Relaxed crystal structures

MgAl2O4 (Cmcm), relaxed in r2SCAN:
{"group": "Cmcm", "cell": {"a": 2.775, "b": 9.17, "c": 9.372}, "sites": [["Mg", "4c", 0, 0.1112, 0.25], ["Al", "8f", 0, 0.3656, 0.0731], ["O", "4a", 0, 0, 0], ["O", "4c", 0, 0.4518, 0.25], ["O", "8f", 0, 0.2698, 0.6101]]}

Al3BO6 (P21), relaxed in r2SCAN:
{"group": "P2_1", "cell": {"a": 5.532, "b": 4.298, "c": 8.087, "beta": 121.02}, "sites": [["Al", "2a", 0.7161, 0.0159, 0.6451], ["Al", "2a", 0.253, 0.0096, 0.6538], ["Al", "2a", 0.28, 0, 0.0403], ["B", "2a", 0.0876, 0.5791, 0.7839], ["O", "2a", 0.0917, 0.243, 0.7861], ["O", "2a", 0.9429, 0.7272, 0.877], ["O", "2a", 0.9432, 0.7378, 0.5858], ["O", "2a", 0.3735, 0.728, 0.8795], ["O", "2a", 0.4244, 0.7246, 0.2279], ["O", "2a", 0.4091, 0.7695, 0.5551]]}
